Relaxed surfaces of AlWNC (P63mc)

Miller indices refer to the conventional cell with roughly a = 2.9 Å, c = 10.4 Å. A slab's termination, or an adsorbate's site, needn't be the most stable one. Unless it was free, the lattice is the bulk crystal's, which may come from another functional.

A (10-10) slab (10 Al, 10 C, 10 N and 10 W atoms), relaxed in r2SCAN:
40
Lattice="2.8991 0 0 0 10.3156 0 0 0 28.1303" pbc="T T F"
W 1.45 7.768 7.527
C 0 9.129 8.174
N 0 6.381 8.261
Al 1.45 5.199 9.122
Al 1.45 10.285 9.136
C 0 3.957 9.806
N 0 1.171 9.918
W 0 7.765 9.933
W 1.45 2.635 10.617
N 1.45 6.376 10.767
C 1.45 9.077 10.766
Al 0 0.016 11.557
Al 0 5.125 11.554
C 1.45 3.921 12.348
N 1.45 1.223 12.371
W 1.45 7.758 12.434
W 0 2.595 13.186
N 0 6.363 13.253
C 0 9.097 13.259
Al 1.45 5.134 14.06
Al 1.45 10.292 14.071
N 0 1.205 14.877
C 0 3.939 14.872
W 0 7.753 14.945
W 1.45 2.6 15.697
N 1.45 6.381 15.76
C 1.45 9.078 15.782
Al 0 5.173 16.573
Al 0 10.282 16.576
N 1.45 1.218 17.364
C 1.45 3.919 17.364
W 1.45 7.792 17.514
W 0 2.607 18.198
N 0 6.329 18.212
C 0 9.114 18.324
Al 1.45 0.041 19.008
Al 1.45 5.127 18.994
N 0 1.223 19.869
C 0 3.971 19.957
W 1.45 2.61 20.603

A (0001) slab (8 Al, 8 C, 8 N and 8 W atoms), relaxed in r2SCAN with the first 18 atoms held:
32
Lattice="2.8991 0 0 0 5.0214 0 0 0 35.3712" pbc="T T F"
Al 0 0 12.528
Al 1.45 2.511 12.528
N 1.45 0.837 13.76
N 0 3.348 13.76
W 0 1.674 15.148
W 1.45 4.184 15.148
C 1.45 0.837 16.488
C 0 3.348 16.488
Al 0 0 17.686
Al 1.45 2.511 17.686
N 0 1.674 18.918
N 1.45 4.184 18.918
W 1.45 0.837 20.306
W 0 3.348 20.306
C 0 1.674 21.646
C 1.45 4.184 21.646
Al 0 0 22.843
Al 1.45 2.511 22.843
Al 0 0.098 7.704
N 1.45 4.272 8.626
N 0 1.636 8.76
W 1.45 0.852 10.04
W 0 3.323 9.953
C 1.45 4.165 11.327
C 0 1.692 11.363
N 1.45 0.821 24.018
N 0 3.363 24.041
W 0 1.662 25.412
W 1.45 4.211 25.497
C 1.45 0.862 26.676
C 0 3.34 26.752
Al 1.45 2.472 27.755

A (10-12) slab (20 Al, 20 C, 20 N and 20 W atoms), relaxed in r2SCAN with the first 30 atoms held:
80
Lattice="5.7982 0 0 0 11.4728 0 0 0 26.0272" pbc="T T F"
Al 1.45 1.327 10.904
Al 4.349 1.327 10.904
Al 0 7.064 10.904
Al 2.899 7.064 10.904
C 0 11.357 11.132
C 2.899 11.357 11.132
W 1.45 9.786 11.298
W 4.349 9.786 11.298
C 0 5.255 11.885
C 2.899 5.255 11.885
N 1.45 7.805 12.196
N 4.349 7.805 12.196
W 0 3.317 12.803
W 2.899 3.317 12.803
N 1.45 1.702 12.948
N 4.349 1.702 12.948
Al 0 0.228 13.161
Al 2.899 0.228 13.161
Al 1.45 5.965 13.161
Al 4.349 5.965 13.161
C 1.45 10.259 13.39
C 4.349 10.259 13.39
W 0 8.687 13.556
W 2.899 8.687 13.556
C 1.45 4.156 14.142
C 4.349 4.156 14.142
N 0 6.706 14.453
N 2.899 6.706 14.453
W 1.45 2.218 15.061
W 4.349 2.218 15.061
N 1.45 9.611 7.856
N 4.349 9.862 7.905
C 4.349 6.929 8.143
Al 2.984 8.517 8.155
Al 5.714 8.518 8.155
W 0.078 5.385 8.343
W 2.821 5.385 8.343
N 1.45 3.79 8.441
N 4.349 3.852 8.436
Al 2.907 2.355 8.696
Al 5.791 2.355 8.696
C 1.45 0.964 8.806
C 4.349 0.986 8.853
W 0 10.895 9.043
W 2.899 10.895 9.043
C 1.45 6.318 9.557
C 4.349 6.381 9.563
N 2.906 8.928 10.061
N 5.791 8.928 10.061
W 4.349 4.402 10.537
W 1.45 4.373 10.566
N 2.911 2.803 10.709
N 5.786 2.803 10.709
N 0.01 0.611 15.186
N 2.889 0.611 15.186
Al 2.911 4.856 15.423
Al 5.787 4.856 15.423
Al 1.45 10.629 15.44
Al 4.349 10.595 15.415
C 0.016 9.13 15.634
C 2.883 9.13 15.634
W 1.45 7.584 15.81
W 4.349 7.601 15.807
C 0.003 3.036 16.433
C 2.896 3.036 16.433
N 1.45 5.622 16.613
N 4.349 5.655 16.603
W 2.934 1.122 17.348
W 5.764 1.122 17.348
N 4.349 10.907 17.33
N 1.45 10.994 17.491
Al 0.002 9.512 17.62
Al 2.897 9.512 17.62
Al 1.449 3.808 17.68
Al 4.349 3.689 17.851
W 2.912 6.473 17.968
W 5.785 6.472 17.968
C 1.45 7.997 17.994
C 4.349 7.999 17.987
C 4.349 1.802 18.576

A (10-11) slab (10 Al, 10 C, 10 N and 10 W atoms), relaxed in r2SCAN with the first 16 atoms held:
40
Lattice="2.8991 0 0 1.4495 10.6167 0 0 0 27.8288" pbc="T T F"
W 2.899 0.948 11.842
Al 2.899 8.821 12.036
W 1.45 6.157 12.249
N 2.899 4.61 12.734
N 1.45 9.82 13.14
Al 1.45 3.216 13.256
C 2.899 7.262 13.379
C 2.899 1.854 13.786
W 1.45 0.354 14.282
Al 1.45 8.227 14.475
W 2.899 5.564 14.688
N 1.45 4.017 15.173
N 2.899 9.226 15.58
Al 2.899 2.622 15.695
C 1.45 6.668 15.819
C 1.45 1.261 16.225
W 1.45 7.287 7.484
N 2.899 5.788 7.888
Al 1.45 4.391 8.447
C 2.899 8.462 8.402
C 2.899 3.015 8.806
W 1.45 1.599 9.443
Al 1.45 9.551 9.479
W 2.899 6.766 9.82
N 1.45 5.196 10.306
N 2.899 10.434 10.736
Al 2.899 3.807 10.813
C 1.45 7.87 10.916
C 1.45 2.447 11.324
W 1.45 10.401 16.686
Al 2.899 7.609 16.901
W 1.45 4.998 17.231
N 2.899 3.392 17.577
N 1.45 8.685 17.896
Al 1.45 2.03 18.098
C 2.899 6.102 18.32
C 2.899 0.651 18.788
W 2.899 9.754 19.055
Al 1.45 7.24 19.37
N 2.899 8.242 20.192

A (10-13) slab (24 Al, 24 C, 24 N and 24 W atoms), relaxed in r2SCAN with the first 34 atoms held:
96
Lattice="5.7982 0 0 1.4495 12.7727 0 0 0 26.9061" pbc="T T F"
C 2.899 3.404 11.425
C 5.798 3.404 11.425
W 1.45 7.967 11.649
W 4.349 7.967 11.649
C 2.899 9.543 11.763
C 5.798 9.543 11.763
Al 1.45 11.004 11.793
Al 4.349 11.004 11.793
N 2.899 12.492 11.844
N 5.798 12.492 11.844
W 2.899 1.334 11.987
W 5.798 1.334 11.987
N 1.45 5.859 12.182
N 4.349 5.859 12.182
Al 1.45 3.877 12.807
Al 4.349 3.877 12.807
C 1.45 1.923 13.453
C 4.349 1.923 13.453
W 2.899 6.487 13.676
W 5.798 6.487 13.676
C 1.45 8.063 13.791
C 4.349 8.063 13.791
Al 2.899 9.523 13.821
Al 5.798 9.523 13.821
N 1.45 11.012 13.872
N 4.349 11.012 13.872
W 2.899 12.626 14.014
W 5.798 12.626 14.014
N 2.899 4.379 14.21
N 5.798 4.379 14.21
Al 2.899 2.397 14.835
Al 5.798 2.397 14.835
C 2.899 0.443 15.481
C 5.798 0.443 15.481
C 5.803 6.086 7.203
C 2.898 12.523 7.58
C 5.799 12.513 7.575
W 1.457 10.994 7.745
W 4.341 10.997 7.745
Al 5.798 1.247 7.786
Al 2.899 1.251 7.783
N 1.472 2.718 7.794
N 4.326 2.716 7.793
W 5.798 4.343 7.952
W 2.899 4.357 8.031
N 1.457 8.95 8.175
N 4.341 8.95 8.173
Al 1.426 6.978 8.416
Al 4.377 6.979 8.409
C 1.453 4.871 9.415
C 4.346 4.87 9.415
W 2.899 9.439 9.619
W 5.798 9.445 9.608
N 2.9 1.169 9.807
N 5.798 1.181 9.811
C 1.451 11.062 9.751
C 4.347 11.059 9.75
Al 2.901 12.51 9.796
Al 5.797 12.507 9.793
W 1.45 2.806 9.968
W 4.348 2.806 9.968
N 5.799 7.341 10.112
N 2.898 7.367 10.184
Al 2.9 5.445 10.735
Al 5.798 5.416 10.734
W 1.448 5.008 15.726
W 4.35 5.003 15.721
C 2.908 6.56 15.822
C 5.789 6.56 15.821
Al 1.45 8.053 15.866
Al 4.348 8.074 15.901
N 2.911 9.533 15.89
N 5.786 9.533 15.89
W 1.45 11.147 16.045
W 4.349 11.147 16.033
N 1.445 2.928 16.202
N 4.353 2.926 16.201
Al 1.433 1.015 16.928
Al 4.365 1.014 16.928
C 2.914 11.706 17.479
C 5.783 11.705 17.479
W 2.901 3.509 17.68
W 5.796 3.493 17.691
N 1.45 8.06 17.837
Al 2.904 6.577 17.856
Al 5.793 6.576 17.856
C 1.447 5.025 17.973
C 4.351 5.018 17.969
N 4.349 8.066 17.997
N 2.899 1.452 18.139
W 2.857 9.694 18.132
W 5.84 9.694 18.132
N 5.798 1.415 18.182
Al 4.349 12.398 18.634
Al 1.449 12.28 18.724
C 1.45 10.335 19.422

A (20-21) slab (18 Al, 18 C, 18 N and 18 W atoms), relaxed in r2SCAN with the first 30 atoms held:
72
Lattice="2.8991 0 0 1.4495 20.7834 0 0 0 27.6569" pbc="T T F"
N 1.45 0.5 11.564
Al 2.899 9.618 11.83
N 1.45 16.062 11.772
C 1.45 3.209 11.893
C 1.45 18.771 12.101
W 1.45 6.998 12.355
Al 2.899 14.738 12.453
W 2.899 1.777 12.562
N 1.45 10.74 12.81
N 2.899 5.519 13.018
C 1.45 13.449 13.14
Al 2.899 19.858 13.077
C 2.899 8.228 13.347
W 1.45 17.238 13.601
Al 1.45 4.195 13.7
W 2.899 12.017 13.808
N 2.899 0.197 14.056
Al 1.45 9.315 14.323
N 2.899 15.759 14.264
C 2.899 2.906 14.386
C 2.899 18.468 14.593
W 2.899 6.695 14.847
Al 1.45 14.435 14.946
W 1.45 1.474 15.055
N 2.899 10.437 15.302
N 1.45 5.216 15.51
C 2.899 13.146 15.632
Al 1.45 19.555 15.569
C 1.45 7.924 15.84
W 2.899 16.935 16.093
W 1.45 7.582 7.507
N 2.899 6.121 8.064
C 2.899 8.863 8.31
W 1.45 17.807 8.736
Al 1.45 4.793 8.777
C 2.899 3.474 9.304
N 2.899 16.355 9.31
Al 1.45 9.901 9.423
C 2.899 19.077 9.516
W 2.899 7.283 9.879
Al 1.45 15.076 10.045
W 1.45 2.148 10.107
N 2.899 10.99 10.367
N 1.45 5.795 10.544
Al 1.45 20.278 10.455
C 2.899 13.762 10.592
C 1.45 8.491 10.863
W 2.899 17.562 11.123
Al 2.899 4.486 11.206
W 1.45 12.36 11.253
Al 2.899 3.946 16.2
W 1.45 11.732 16.26
N 2.899 20.687 16.521
N 1.45 15.419 16.673
Al 2.899 9 16.806
C 1.45 2.586 16.856
C 1.45 18.155 17.096
W 1.45 6.455 17.438
Al 2.899 14.111 17.404
W 2.899 1.179 17.52
N 1.45 10.171 17.664
N 2.899 4.895 17.962
Al 2.899 19.283 17.963
C 1.45 12.859 18.251
C 2.899 7.668 18.394
Al 1.45 3.612 18.599
W 2.899 11.369 18.691
N 1.45 20.368 18.99
Al 1.45 8.928 19.306
C 2.899 2.317 19.427
W 1.45 0.876 19.888
N 2.899 10.01 20.008
